Relaxed structures from a DFT study of cyclo[CCCH2CHCHCHCHCH] adsorbed on Cu(111)

They can include metastable forms and reference structures, such as a clean host or a free molecule. Learned potentials proposed many of the starting structures, and made any amorphous part.

A slab (C8Cu64H7), relaxed in rev-vdW-DF2 with the first 32 atoms held:
79
Lattice="10.2041 0 0 -5.102 8.837 0 0 0 22.5" pbc="T T F"
Cu 1.276 0.736 6
Cu 3.826 0.736 6
Cu 6.378 0.736 6
Cu 8.929 0.736 6
Cu 0 2.946 6
Cu 2.551 2.946 6
Cu 5.102 2.946 6
Cu 7.653 2.946 6
Cu -1.276 5.155 6
Cu 1.275 5.155 6
Cu 3.826 5.155 6
Cu 6.378 5.155 6
Cu -2.551 7.364 6
Cu 0 7.364 6
Cu 2.551 7.364 6
Cu 5.102 7.364 6
Cu 0 0 8.083
Cu 2.551 0 8.083
Cu 5.102 0 8.083
Cu 7.653 0 8.083
Cu -1.276 2.209 8.083
Cu 1.275 2.209 8.083
Cu 3.826 2.209 8.083
Cu 6.378 2.209 8.083
Cu -2.551 4.418 8.083
Cu 0 4.418 8.083
Cu 2.551 4.418 8.083
Cu 5.102 4.418 8.083
Cu -3.827 6.628 8.083
Cu -1.276 6.628 8.083
Cu 1.276 6.628 8.083
Cu 3.826 6.628 8.083
Cu 2.53 1.493 10.143
Cu -1.286 3.705 10.116
Cu 1.249 3.702 10.137
Cu 6.342 3.709 10.142
Cu 2.508 5.911 10.126
Cu -3.856 8.113 10.144
Cu -1.305 8.116 10.14
Cu 3.784 8.121 10.146
Cu -0.041 1.482 10.155
Cu 5.095 1.499 10.205
Cu 7.61 1.472 10.164
Cu 3.813 3.693 10.159
Cu -2.592 5.895 10.177
Cu -0.065 5.897 10.177
Cu 5.082 5.902 10.169
Cu 1.232 8.128 10.158
Cu 7.679 2.929 12.075
Cu 8.907 0.75 12.247
Cu 1.257 0.756 12.205
Cu 3.778 0.759 12.196
Cu 0.011 2.95 12.191
Cu 2.514 2.972 12.199
Cu 1.222 5.173 12.202
Cu 3.736 5.212 12.194
Cu -2.595 7.42 12.197
Cu -0.07 7.361 12.191
Cu 2.495 7.364 12.192
Cu 5.044 7.423 12.198
Cu 6.342 0.692 12.336
Cu 5.065 3.01 12.267
Cu -1.355 5.167 12.326
Cu 6.257 5.276 12.326
C 6.493 3.778 13.703
C 7.795 4.162 13.747
C 5.611 2.936 14.437
C 7.097 0.852 14.597
H 9.153 0.372 14.712
C 8.493 1.25 14.68
C 5.883 1.57 14.694
H 4.668 3.348 14.81
H 1.876 8.618 14.792
C -1.043 2.438 14.879
H 5.021 0.974 15.018
H 0.042 2.348 14.998
C -1.612 3.822 15.015
H -0.797 4.539 15.181
H 7.905 3.87 15.88

A slab (C8Cu64H7), relaxed in rev-vdW-DF2 with the first 32 atoms held:
79
Lattice="10.2041 0 0 -5.102 8.837 0 0 0 22.5" pbc="T T F"
Cu 1.276 0.736 6
Cu 3.826 0.736 6
Cu 6.378 0.736 6
Cu 8.929 0.736 6
Cu 0 2.946 6
Cu 2.551 2.946 6
Cu 5.102 2.946 6
Cu 7.653 2.946 6
Cu -1.276 5.155 6
Cu 1.275 5.155 6
Cu 3.826 5.155 6
Cu 6.378 5.155 6
Cu -2.551 7.364 6
Cu 0 7.364 6
Cu 2.551 7.364 6
Cu 5.102 7.364 6
Cu 0 0 8.083
Cu 2.551 0 8.083
Cu 5.102 0 8.083
Cu 7.653 0 8.083
Cu -1.276 2.209 8.083
Cu 1.275 2.209 8.083
Cu 3.826 2.209 8.083
Cu 6.378 2.209 8.083
Cu -2.551 4.418 8.083
Cu 0 4.418 8.083
Cu 2.551 4.418 8.083
Cu 5.102 4.418 8.083
Cu -3.827 6.628 8.083
Cu -1.276 6.628 8.083
Cu 1.276 6.628 8.083
Cu 3.826 6.628 8.083
Cu 5.08 1.497 10.134
Cu -1.321 3.706 10.119
Cu 1.27 3.691 10.131
Cu 6.352 3.708 10.146
Cu -2.587 5.919 10.133
Cu 5.063 5.921 10.125
Cu -1.303 8.116 10.138
Cu 1.245 8.112 10.143
Cu -0.047 1.476 10.184
Cu 2.515 1.502 10.163
Cu 7.635 1.496 10.188
Cu 3.787 3.701 10.167
Cu -0.013 5.882 10.172
Cu 2.504 5.893 10.175
Cu -3.86 8.147 10.168
Cu 3.787 8.137 10.174
Cu -0.119 3.023 12.085
Cu 3.836 0.741 12.183
Cu 6.317 0.738 12.2
Cu 5.099 2.97 12.198
Cu 7.59 2.997 12.244
Cu -1.37 5.223 12.196
Cu 3.815 5.202 12.199
Cu 6.318 5.205 12.197
Cu -2.587 7.4 12.199
Cu -0.041 7.374 12.208
Cu 2.484 7.356 12.196
Cu 5.058 7.391 12.189
Cu 8.823 0.741 12.334
Cu 1.265 0.78 12.261
Cu 2.63 2.964 12.303
Cu 1.248 5.137 12.34
C 1.237 2.403 13.696
C 0.899 3.716 13.757
C 0.99 1.206 14.427
C 8.643 1.376 14.586
C -0.313 0.718 14.687
C 8.257 2.776 14.684
H 7.163 2.882 14.713
H 1.839 0.623 14.796
H 7.792 0.716 14.787
C -1.283 3.963 14.894
C 0.195 4.205 15.031
H -1.926 4.84 15.014
H 4.735 8.509 15.01
H 0.376 5.275 15.204
H 0.599 3.64 15.89

A slab (C8Cu64H7), relaxed in rev-vdW-DF2 with the first 32 atoms held:
79
Lattice="10.2041 0 0 -5.102 8.837 0 0 0 22.5" pbc="T T F"
Cu 1.276 0.736 6
Cu 3.826 0.736 6
Cu 6.378 0.736 6
Cu 8.929 0.736 6
Cu 0 2.946 6
Cu 2.551 2.946 6
Cu 5.102 2.946 6
Cu 7.653 2.946 6
Cu -1.276 5.155 6
Cu 1.275 5.155 6
Cu 3.826 5.155 6
Cu 6.378 5.155 6
Cu -2.551 7.364 6
Cu 0 7.364 6
Cu 2.551 7.364 6
Cu 5.102 7.364 6
Cu 0 0 8.083
Cu 2.551 0 8.083
Cu 5.102 0 8.083
Cu 7.653 0 8.083
Cu -1.276 2.209 8.083
Cu 1.275 2.209 8.083
Cu 3.826 2.209 8.083
Cu 6.378 2.209 8.083
Cu -2.551 4.418 8.083
Cu 0 4.418 8.083
Cu 2.551 4.418 8.083
Cu 5.102 4.418 8.083
Cu -3.827 6.628 8.083
Cu -1.276 6.628 8.083
Cu 1.276 6.628 8.083
Cu 3.826 6.628 8.083
Cu 2.52 1.495 10.13
Cu 5.075 1.498 10.129
Cu -1.308 3.687 10.145
Cu 1.244 3.697 10.139
Cu -0.039 5.906 10.135
Cu -3.842 8.126 10.121
Cu -1.317 8.121 10.142
Cu 3.777 8.108 10.126
Cu -0.049 1.468 10.178
Cu 7.639 1.466 10.171
Cu 3.791 3.721 10.164
Cu 6.353 3.713 10.176
Cu -2.598 5.907 10.184
Cu 2.529 5.918 10.169
Cu 5.085 5.891 10.173
Cu 1.253 8.111 10.167
Cu 5.135 7.434 12.079
Cu 1.279 0.8 12.195
Cu 3.791 0.78 12.191
Cu 6.298 0.778 12.207
Cu 7.635 2.927 12.204
Cu -0.042 2.955 12.209
Cu 2.5 2.978 12.19
Cu 5.055 2.969 12.19
Cu -1.297 5.153 12.202
Cu 1.182 5.158 12.184
Cu -2.577 7.406 12.242
Cu -0.085 7.387 12.193
Cu 8.881 0.713 12.336
Cu 6.408 5.149 12.343
Cu 3.75 5.19 12.252
Cu 2.385 7.387 12.309
C 3.789 6.788 13.68
C 4.087 8.111 13.751
C 4.054 5.593 14.409
C 6.599 5.816 14.598
C 5.364 5.134 14.69
C -3.248 7.224 14.673
H -2.156 7.355 14.69
H 3.213 4.995 14.773
H -2.742 5.177 14.812
C -3.937 8.399 14.878
H 1.789 0.456 14.975
H 5.434 4.092 15.024
C 4.787 8.605 15.029
H 9.683 0.831 15.216
H 4.401 8.02 15.883

A slab (C8Cu64H7), relaxed in rev-vdW-DF2 with the first 32 atoms held:
79
Lattice="10.2041 0 0 -5.102 8.837 0 0 0 22.5" pbc="T T F"
Cu 1.276 0.736 6
Cu 3.826 0.736 6
Cu 6.378 0.736 6
Cu 8.929 0.736 6
Cu 0 2.946 6
Cu 2.551 2.946 6
Cu 5.102 2.946 6
Cu 7.653 2.946 6
Cu -1.276 5.155 6
Cu 1.275 5.155 6
Cu 3.826 5.155 6
Cu 6.378 5.155 6
Cu -2.551 7.364 6
Cu 0 7.364 6
Cu 2.551 7.364 6
Cu 5.102 7.364 6
Cu 0 0 8.083
Cu 2.551 0 8.083
Cu 5.102 0 8.083
Cu 7.653 0 8.083
Cu -1.276 2.209 8.083
Cu 1.275 2.209 8.083
Cu 3.826 2.209 8.083
Cu 6.378 2.209 8.083
Cu -2.551 4.418 8.083
Cu 0 4.418 8.083
Cu 2.551 4.418 8.083
Cu 5.102 4.418 8.083
Cu -3.827 6.628 8.083
Cu -1.276 6.628 8.083
Cu 1.276 6.628 8.083
Cu 3.826 6.628 8.083
Cu 7.621 1.512 10.125
Cu 3.791 3.693 10.129
Cu -2.584 5.918 10.135
Cu -0.029 5.911 10.139
Cu 2.516 5.907 10.13
Cu 5.063 5.918 10.142
Cu -1.297 8.126 10.145
Cu 3.796 8.102 10.121
Cu -0.008 1.488 10.173
Cu 2.511 1.479 10.176
Cu 5.1 1.488 10.17
Cu -1.311 3.688 10.169
Cu 1.223 3.694 10.164
Cu 6.357 3.697 10.167
Cu -3.865 8.133 10.184
Cu 1.255 8.145 10.178
Cu 8.885 0.674 12.078
Cu 3.833 0.761 12.204
Cu 2.506 2.975 12.19
Cu 5.026 2.994 12.207
Cu -1.326 5.234 12.184
Cu 1.222 5.183 12.189
Cu 3.771 5.164 12.19
Cu 6.314 5.217 12.194
Cu 2.498 7.33 12.196
Cu -2.56 7.384 12.202
Cu -0.03 7.396 12.209
Cu 5.053 7.366 12.243
Cu 1.295 0.713 12.341
Cu 6.372 0.79 12.334
Cu -0.071 2.995 12.253
Cu 7.549 3.078 12.311
C 8.771 2.158 13.68
C 7.773 1.24 13.751
C -0.266 2.524 14.41
C 0.808 0.207 14.595
C 0.785 1.617 14.691
H 5.301 7.021 14.693
C 4.87 8.031 14.672
H -0.166 3.552 14.774
H -3.308 8.615 14.807
C 3.508 8.042 14.878
C 7.691 0.385 15.026
H 1.722 2.075 15.027
H 3.044 7.056 14.978
H 6.667 0.033 15.209
H 8.004 1.011 15.881
